Relaxed structures from a DFT study of C on As's site at the As core of the 30° Shockley partial in GaAs (F-43m)

They can include metastable forms and reference structures, such as a clean host or a free molecule. Learned potentials proposed many of the starting structures, and made any amorphous part.

The defect in the dipole's cell (As287CGa288, charge -2, net moment 1 μB), relaxed in r2SCAN:
576
Lattice="21.4436 -19.6645 0.9696 20.3312 19.6645 -0.8532 0 0 16.0337" pbc="T T T"
As 12.493 9.403 -0.362
Ga 28.761 10.296 -0.284
As 17.184 6.112 -0.187
As 24.161 6.136 -0.152
Ga 19.505 6.93 -0.153
Ga 26.469 6.967 -0.205
As 19.486 9.387 -0.163
As 26.458 9.423 -0.207
Ga 14.828 10.213 -0.235
Ga 21.805 10.204 -0.156
As 14.856 12.676 -0.206
Ga 24.218 3.681 -0.1
As 21.809 12.658 -0.119
Ga 17.189 13.487 -0.131
Ga 24.123 13.475 -0.145
As 24.157 15.926 -0.068
Ga 15.151 0.347 0.042
As 17.255 15.943 -0.044
Ga 19.589 16.775 -0.015
As 12.919 -0.577 0.113
Ga 26.854 -2.856 0.235
Ga 12.607 -3.101 0.318
As 31.643 -3.582 0.395
Ga 31.623 -6.065 0.494
Ga 10.739 -5.873 0.472
C 10.735 -3.871 0.459
As 8.469 -6.931 0.6
Ga 6.138 -2.937 0.732
Ga 34.002 -2.803 0.862
As 6.148 -0.456 0.892
Ga 3.918 0.43 0.979
As 41.208 -0.425 1.108
Ga 38.926 0.413 1.165
As 4.229 2.876 1.21
As 34.162 -0.36 1.28
Ga 6.602 3.659 1.281
As 6.643 6.127 1.375
Ga 34.487 3.759 1.508
As 34.524 6.2 1.538
Ga 8.985 6.924 1.554
Ga 11.328 10.253 1.615
As 11.425 2.793 1.676
As 32.188 3.002 1.675
As 13.687 6.121 1.717
Ga 29.909 7.016 1.671
As 29.894 9.452 1.694
As 9.611 -0.697 1.757
Ga 13.735 3.658 1.791
Ga 27.676 3.689 1.849
As 27.623 6.145 1.79
Ga 16.013 6.939 1.802
As 16.001 9.398 1.783
As 22.969 9.392 1.842
Ga 18.326 10.211 1.838
Ga 25.281 10.213 1.803
As 25.278 12.658 1.838
As 18.426 2.849 1.904
As 25.379 2.86 1.909
Ga 20.736 3.668 1.915
As 20.679 6.122 1.859
Ga 22.992 6.94 1.851
As 18.343 12.668 1.876
Ga 20.665 13.486 1.896
As 23.214 -0.419 2.047
As 30.04 -0.404 1.954
Ga 11.77 0.367 2.026
Ga 25.513 0.406 2.008
As 20.719 15.941 1.98
Ga 23.042 16.768 1.961
Ga 9.771 -3.171 2.103
As 16.279 -0.427 2.089
Ga 18.567 0.398 2.054
As 18.728 -16.787 2.211
Ga 21.043 -15.958 2.18
As 21.031 -3.686 2.188
Ga 16.34 -2.881 2.18
Ga 23.344 -2.871 2.191
As 21.107 -13.502 2.254
Ga 16.497 -12.662 2.313
Ga 23.429 -12.687 2.266
As 16.499 -10.215 2.335
As 23.45 -10.229 2.292
Ga 18.808 -9.404 2.292
Ga 25.775 -9.416 2.337
As 18.784 -6.953 2.273
As 25.766 -6.957 2.307
Ga 21.093 -6.139 2.256
As 14.043 -3.718 2.251
As 28.048 -3.676 2.284
Ga 30.37 -2.817 2.32
Ga 11.862 -9.377 2.431
As 11.832 -6.934 2.422
Ga 14.14 -6.156 2.356
Ga 28.091 -6.134 2.378
Ga 32.168 0.661 2.377
As 30.449 -10.26 2.482
As 32.793 -6.933 2.535
Ga 7.252 -6.181 2.598
As 7.375 -3.752 2.635
Ga 35.136 -6.148 2.757
As 35.192 -3.689 2.845
Ga 7.532 0.353 2.77
Ga 37.551 -2.888 2.941
As 2.82 -0.43 2.976
Ga 0.545 0.418 3.038
As 37.786 -0.433 3.154
Ga 35.505 0.373 3.249
As 7.816 2.791 3.268
As 35.614 2.863 3.462
Ga 10.181 3.58 3.606
As 10.165 6.07 3.587
Ga 33.371 7.027 3.553
As 12.496 9.406 3.647
Ga 31.082 3.86 3.689
As 31.048 6.274 3.679
Ga 12.493 6.927 3.695
Ga 28.74 10.246 3.72
As 14.929 2.848 3.838
As 28.839 2.869 3.841
As 17.191 6.125 3.822
Ga 26.464 6.957 3.801
As 19.495 9.395 3.843
As 26.437 9.405 3.799
Ga 14.828 10.22 3.775
As 14.85 12.685 3.806
As 21.91 2.852 3.931
Ga 17.246 3.668 3.888
Ga 24.212 3.673 3.907
As 24.158 6.127 3.854
Ga 19.511 6.939 3.856
Ga 21.814 10.214 3.85
As 21.828 12.67 3.886
Ga 17.184 13.49 3.884
Ga 24.147 13.492 3.856
As 24.227 15.947 3.915
Ga 22.045 0.399 4.04
Ga 28.909 0.387 3.978
As 17.242 15.947 3.978
Ga 19.576 16.774 4
As 12.784 -0.456 4.124
As 19.751 -0.419 4.06
As 26.624 -0.419 4.056
Ga 15.073 0.396 4.061
As 22.187 -16.784 4.176
Ga 17.578 -15.96 4.234
Ga 24.524 -15.961 4.19
As 17.534 -3.688 4.194
As 24.524 -3.691 4.219
Ga 19.842 -2.872 4.173
As 17.638 -13.502 4.3
As 24.588 -13.503 4.272
Ga 19.95 -12.683 4.268
Ga 26.925 -12.697 4.338
As 19.964 -10.226 4.294
Ga 22.281 -9.411 4.292
As 15.321 -6.961 4.341
As 22.262 -6.956 4.271
Ga 17.617 -6.137 4.276
Ga 24.582 -6.145 4.295
Ga 12.936 -2.918 4.28
Ga 26.842 -2.864 4.252
As 13.03 -10.199 4.417
As 26.953 -10.23 4.353
Ga 15.341 -9.403 4.35
As 29.298 -6.934 4.408
As 10.643 -3.7 4.383
As 31.658 -3.58 4.4
Ga 29.286 -9.41 4.46
Ga 10.707 -6.147 4.461
Ga 31.629 -6.065 4.5
As 8.4 -6.981 4.596
Ga 6.24 -2.911 4.685
As 6.395 -0.443 4.825
Ga 34.042 -2.841 4.856
Ga 4.087 0.403 4.932
Ga 32.252 0.657 4.861
As 41.157 -0.425 5.138
Ga 38.871 0.416 5.208
As 4.258 2.863 5.206
As 34.375 -0.425 5.278
Ga 6.619 3.649 5.27
As 6.654 6.121 5.369
Ga 34.506 3.769 5.482
As 34.527 6.211 5.537
As 32.225 2.983 5.638
Ga 8.993 6.92 5.558
Ga 11.329 10.254 5.624
As 11.402 2.796 5.691
As 13.684 6.119 5.729
Ga 29.902 7.019 5.711
As 29.89 9.452 5.716
Ga 13.725 3.653 5.807
Ga 27.666 3.69 5.828
As 27.616 6.144 5.8
Ga 16.011 6.94 5.81
As 16.003 9.4 5.789
Ga 18.33 10.212 5.845
Ga 25.276 10.207 5.815
As 25.273 12.654 5.85
As 30.239 -0.346 5.948
As 18.431 2.855 5.913
As 25.371 2.857 5.918
Ga 20.74 3.669 5.925
As 20.68 6.123 5.867
Ga 22.992 6.938 5.858
As 22.965 9.39 5.852
As 18.352 12.669 5.88
Ga 20.676 13.489 5.898
Ga 23.076 16.778 5.946
Ga 18.574 0.403 6.042
Ga 25.474 0.404 6.045
As 20.746 15.945 5.973
As 16.287 -0.42 6.063
As 23.184 -0.423 6.072
Ga 11.605 0.366 6.117
As 18.718 -16.785 6.224
Ga 21.038 -15.958 6.192
As 21.019 -3.686 6.196
Ga 16.389 -2.874 6.205
Ga 23.332 -2.874 6.199
As 21.103 -13.501 6.265
Ga 16.502 -12.66 6.32
Ga 23.426 -12.682 6.276
As 16.499 -10.213 6.347
As 23.451 -10.223 6.3
Ga 18.806 -9.4 6.301
Ga 25.779 -9.411 6.345
As 18.781 -6.949 6.285
As 25.774 -6.95 6.315
Ga 14.153 -6.151 6.346
Ga 21.09 -6.139 6.268
As 14.102 -3.703 6.29
As 28.07 -3.658 6.288
Ga 30.397 -2.78 6.318
Ga 11.876 -9.421 6.445
As 11.858 -6.987 6.445
Ga 28.102 -6.121 6.384
As 30.453 -10.263 6.489
As 32.791 -6.931 6.546
Ga 9.549 -2.975 6.51
Ga 7.249 -6.198 6.628
As 7.255 -3.763 6.706
Ga 35.132 -6.145 6.777
As 35.18 -3.685 6.881
As 2.888 -0.42 6.924
Ga 7.422 0.395 6.93
Ga 37.535 -2.875 6.963
As 9.588 -0.614 7.021
Ga 0.599 0.414 7.001
As 37.704 -0.413 7.206
Ga 35.41 0.455 7.336
As 7.774 2.831 7.298
As 35.595 2.916 7.481
Ga 10.16 3.578 7.625
As 10.161 6.07 7.601
Ga 33.37 7.006 7.569
Ga 31.082 3.738 7.676
As 31.068 6.188 7.679
Ga 12.489 6.929 7.705
As 12.497 9.407 7.655
Ga 28.729 10.243 7.733
As 14.937 2.844 7.848
As 28.81 2.889 7.84
As 17.193 6.13 7.831
Ga 26.457 6.946 7.813
As 26.431 9.395 7.81
Ga 14.831 10.216 7.783
As 14.86 12.679 7.811
Ga 28.994 0.444 7.912
As 21.908 2.851 7.943
Ga 17.245 3.675 7.896
Ga 24.212 3.673 7.918
As 24.151 6.125 7.865
Ga 19.512 6.941 7.865
As 19.493 9.396 7.853
Ga 21.811 10.213 7.861
As 21.821 12.667 7.897
Ga 17.195 13.49 7.886
Ga 24.137 13.487 7.87
As 24.178 15.941 7.945
As 26.693 -0.408 8.032
As 17.269 15.946 7.973
Ga 19.61 16.776 8.001
As 12.894 -0.437 8.115
As 19.716 -0.417 8.079
Ga 15.153 0.392 8.068
Ga 22.015 0.398 8.06
As 22.201 -16.787 8.175
Ga 17.58 -15.955 8.249
Ga 24.536 -15.966 8.187
As 17.548 -3.684 8.226
As 24.527 -3.685 8.224
Ga 19.849 -2.87 8.193
As 17.637 -13.498 8.312
As 24.594 -13.506 8.272
Ga 19.95 -12.68 8.277
Ga 26.932 -12.706 8.337
As 19.965 -10.224 8.302
Ga 22.282 -9.409 8.301
As 22.267 -6.953 8.278
Ga 17.611 -6.136 8.289
Ga 24.587 -6.141 8.302
Ga 12.946 -2.894 8.298
Ga 26.849 -2.857 8.252
As 13.026 -10.214 8.447
As 26.955 -10.237 8.358
Ga 15.334 -9.403 8.361
As 15.308 -6.955 8.351
As 29.294 -6.936 8.417
As 31.643 -3.582 8.411
Ga 29.287 -9.413 8.466
Ga 10.73 -6.242 8.491
Ga 31.623 -6.065 8.511
As 10.708 -3.837 8.489
As 8.4 -6.993 8.617
Ga 6.151 -2.875 8.744
Ga 34.002 -2.802 8.878
As 6.226 -0.41 8.918
Ga 3.97 0.417 8.983
As 41.228 -0.424 9.12
Ga 38.939 0.412 9.18
As 4.233 2.873 9.225
As 34.161 -0.359 9.297
Ga 6.597 3.668 9.292
As 6.644 6.133 9.389
Ga 34.486 3.764 9.527
As 34.52 6.207 9.562
Ga 8.989 6.921 9.569
Ga 11.33 10.253 9.633
As 11.414 2.789 9.701
As 32.187 3.003 9.693
As 13.685 6.122 9.736
Ga 29.907 7.009 9.69
As 29.892 9.444 9.714
Ga 13.724 3.658 9.811
As 27.621 6.139 9.808
Ga 16.011 6.941 9.82
As 16.002 9.401 9.801
Ga 25.275 10.207 9.825
As 18.424 2.853 9.923
As 25.378 2.857 9.927
Ga 20.735 3.668 9.935
Ga 27.675 3.685 9.867
As 20.677 6.122 9.878
Ga 22.989 6.938 9.87
As 22.964 9.39 9.861
Ga 18.328 10.214 9.856
As 18.348 12.672 9.893
As 25.273 12.655 9.859
Ga 20.672 13.489 9.913
As 9.515 -0.622 9.953
As 30.04 -0.403 9.971
Ga 25.511 0.404 10.025
As 20.739 15.945 10.001
Ga 23.069 16.774 9.988
As 16.258 -0.419 10.12
As 23.211 -0.421 10.063
Ga 11.695 0.355 10.102
Ga 18.553 0.401 10.079
As 18.733 -16.788 10.226
Ga 21.049 -15.961 10.194
As 21.024 -3.686 10.212
Ga 16.382 -2.872 10.232
Ga 23.338 -2.873 10.21
As 21.109 -13.504 10.269
Ga 16.496 -12.662 10.331
Ga 23.432 -12.688 10.28
As 23.451 -10.23 10.306
Ga 18.806 -9.402 10.309
As 18.783 -6.95 10.291
As 25.766 -6.96 10.323
Ga 21.094 -6.138 10.274
As 14.091 -3.696 10.316
As 28.047 -3.677 10.299
Ga 30.369 -2.817 10.336
As 16.497 -10.215 10.354
Ga 25.777 -9.419 10.35
Ga 14.147 -6.145 10.365
Ga 28.091 -6.134 10.394
Ga 32.167 0.662 10.393
As 30.452 -10.261 10.499
Ga 11.875 -9.419 10.483
As 11.855 -6.984 10.508
Ga 9.564 -2.967 10.521
As 32.795 -6.932 10.552
Ga 7.249 -6.196 10.647
As 7.266 -3.76 10.705
Ga 35.138 -6.147 10.773
As 35.196 -3.688 10.86
Ga 7.539 0.389 10.914
Ga 37.556 -2.888 10.954
As 2.852 -0.423 10.991
Ga 0.567 0.414 11.051
As 37.79 -0.433 11.166
Ga 35.508 0.372 11.262
As 7.785 2.832 11.304
As 35.616 2.862 11.477
Ga 10.161 3.574 11.626
As 10.163 6.067 11.61
Ga 33.371 7.027 11.588
Ga 31.082 3.86 11.708
As 31.048 6.274 11.7
Ga 12.489 6.925 11.714
As 12.495 9.404 11.665
Ga 28.74 10.242 11.741
As 17.186 6.12 11.841
Ga 26.464 6.955 11.818
As 26.436 9.403 11.818
Ga 14.827 10.219 11.793
As 14.85 12.684 11.823
As 14.917 2.839 11.857
As 21.91 2.851 11.949
As 28.84 2.869 11.859
Ga 17.237 3.662 11.908
Ga 24.212 3.672 11.925
As 24.157 6.125 11.872
Ga 19.507 6.936 11.875
As 19.492 9.393 11.862
Ga 21.811 10.212 11.871
As 21.825 12.668 11.906
Ga 17.184 13.489 11.899
Ga 24.143 13.49 11.882
Ga 28.91 0.387 11.995
As 17.244 15.946 11.992
As 24.223 15.945 11.969
Ga 19.578 16.774 12.014
As 19.751 -0.421 12.075
As 26.625 -0.419 12.072
Ga 15.04 0.386 12.106
Ga 22.046 0.398 12.056
As 22.191 -16.786 12.192
Ga 17.581 -15.961 12.249
Ga 24.526 -15.962 12.204
As 24.525 -3.693 12.235
Ga 19.842 -2.874 12.207
As 12.736 -0.456 12.204
As 17.64 -13.503 12.316
As 24.589 -13.503 12.288
Ga 19.952 -12.684 12.282
As 19.965 -10.227 12.309
Ga 22.282 -9.413 12.307
As 22.263 -6.957 12.287
Ga 17.618 -6.138 12.296
Ga 24.583 -6.147 12.311
As 17.535 -3.689 12.25
Ga 12.923 -2.914 12.336
Ga 26.842 -2.864 12.268
Ga 26.926 -12.696 12.353
As 26.953 -10.229 12.37
Ga 15.34 -9.399 12.369
As 15.32 -6.956 12.355
As 29.298 -6.933 12.424
As 31.659 -3.58 12.415
As 13.032 -10.199 12.476
Ga 29.287 -9.41 12.476
Ga 10.701 -6.139 12.526
Ga 31.629 -6.065 12.516
As 8.398 -6.986 12.636
As 10.636 -3.691 12.609
Ga 6.232 -2.912 12.78
Ga 34.042 -2.841 12.87
As 6.358 -0.444 12.905
Ga 32.253 0.657 12.877
Ga 4.063 0.408 12.988
As 41.161 -0.424 13.147
Ga 38.873 0.415 13.22
As 4.248 2.869 13.23
As 34.376 -0.426 13.292
Ga 6.604 3.668 13.3
As 6.647 6.133 13.396
Ga 34.509 3.763 13.5
As 34.532 6.203 13.56
Ga 8.989 6.924 13.575
Ga 11.328 10.255 13.641
As 11.375 2.76 13.723
As 32.226 2.981 13.655
As 13.672 6.1 13.748
Ga 29.904 7.026 13.731
As 29.893 9.46 13.737
Ga 13.705 3.627 13.827
Ga 27.668 3.694 13.846
As 27.619 6.149 13.818
Ga 16.001 6.926 13.829
As 15.996 9.389 13.807
Ga 25.276 10.204 13.836
As 18.428 2.847 13.929
As 25.373 2.86 13.935
Ga 20.737 3.666 13.942
As 20.678 6.119 13.884
Ga 22.991 6.936 13.876
As 22.965 9.387 13.87
Ga 18.323 10.204 13.863
As 25.266 12.648 13.872
As 18.345 12.662 13.897
Ga 20.668 13.484 13.917
As 30.24 -0.347 13.964
As 20.727 15.94 13.996
Ga 23.051 16.773 13.977
As 16.294 -0.435 14.076
As 23.189 -0.423 14.087
Ga 18.578 0.396 14.058
Ga 25.477 0.405 14.061
As 18.719 -16.786 14.24
Ga 21.038 -15.959 14.207
As 21.028 -3.689 14.218
Ga 23.339 -2.874 14.218
As 21.104 -13.502 14.28
Ga 16.504 -12.659 14.335
Ga 23.427 -12.682 14.291
As 23.451 -10.224 14.316
Ga 18.809 -9.403 14.318
As 18.782 -6.952 14.302
As 25.775 -6.95 14.332
Ga 21.092 -6.141 14.285
As 28.072 -3.657 14.304
Ga 16.338 -2.887 14.254
Ga 30.399 -2.78 14.334
Ga 11.608 0.342 14.278
As 16.501 -10.213 14.363
Ga 25.779 -9.411 14.362
Ga 14.141 -6.146 14.353
Ga 28.103 -6.12 14.4
As 14.036 -3.707 14.368
As 30.451 -10.26 14.507
Ga 11.863 -9.373 14.494
As 11.839 -6.932 14.524
As 32.79 -6.931 14.562
Ga 7.239 -6.205 14.676
Ga 35.131 -6.146 14.793
As 7.317 -3.777 14.768
As 35.177 -3.686 14.896
Ga 9.706 -3.167 14.921
Ga 37.531 -2.876 14.976
As 2.851 -0.423 14.958
Ga 0.573 0.417 15.025
Ga 7.366 0.381 14.999
As 37.704 -0.415 15.219
As 9.527 -0.69 15.276
As 7.767 2.819 15.317
Ga 35.41 0.451 15.351
As 35.598 2.91 15.498
Ga 10.153 3.584 15.645
As 10.154 6.072 15.619
Ga 33.371 7.007 15.584
Ga 31.083 3.739 15.693
As 31.069 6.189 15.696
Ga 12.486 6.925 15.721
Ga 28.995 0.445 15.929
As 14.92 2.807 15.862
As 28.811 2.89 15.856
Ga 17.232 3.652 15.911
As 26.695 -0.407 16.049
As 21.913 2.854 15.959
As 19.728 -0.419 16.091
Ga 22.024 0.4 16.074
As 22.193 -16.785 16.196
Ga 24.528 -15.961 16.208
As 17.548 -3.693 16.24
As 24.534 -3.684 16.241
Ga 19.849 -2.871 16.208
Ga 17.58 -15.955 16.265
As 17.638 -13.498 16.327
As 24.589 -13.503 16.292
Ga 19.951 -12.681 16.293
As 19.967 -10.225 16.318
Ga 22.284 -9.41 16.317
As 22.269 -6.954 16.295
Ga 17.605 -6.145 16.305
Ga 24.588 -6.14 16.319
Ga 26.927 -12.701 16.362
As 26.952 -10.233 16.38
Ga 15.337 -9.398 16.376
As 15.302 -6.954 16.364
As 29.294 -6.934 16.434
As 13.03 -10.213 16.463
Ga 29.285 -9.411 16.484
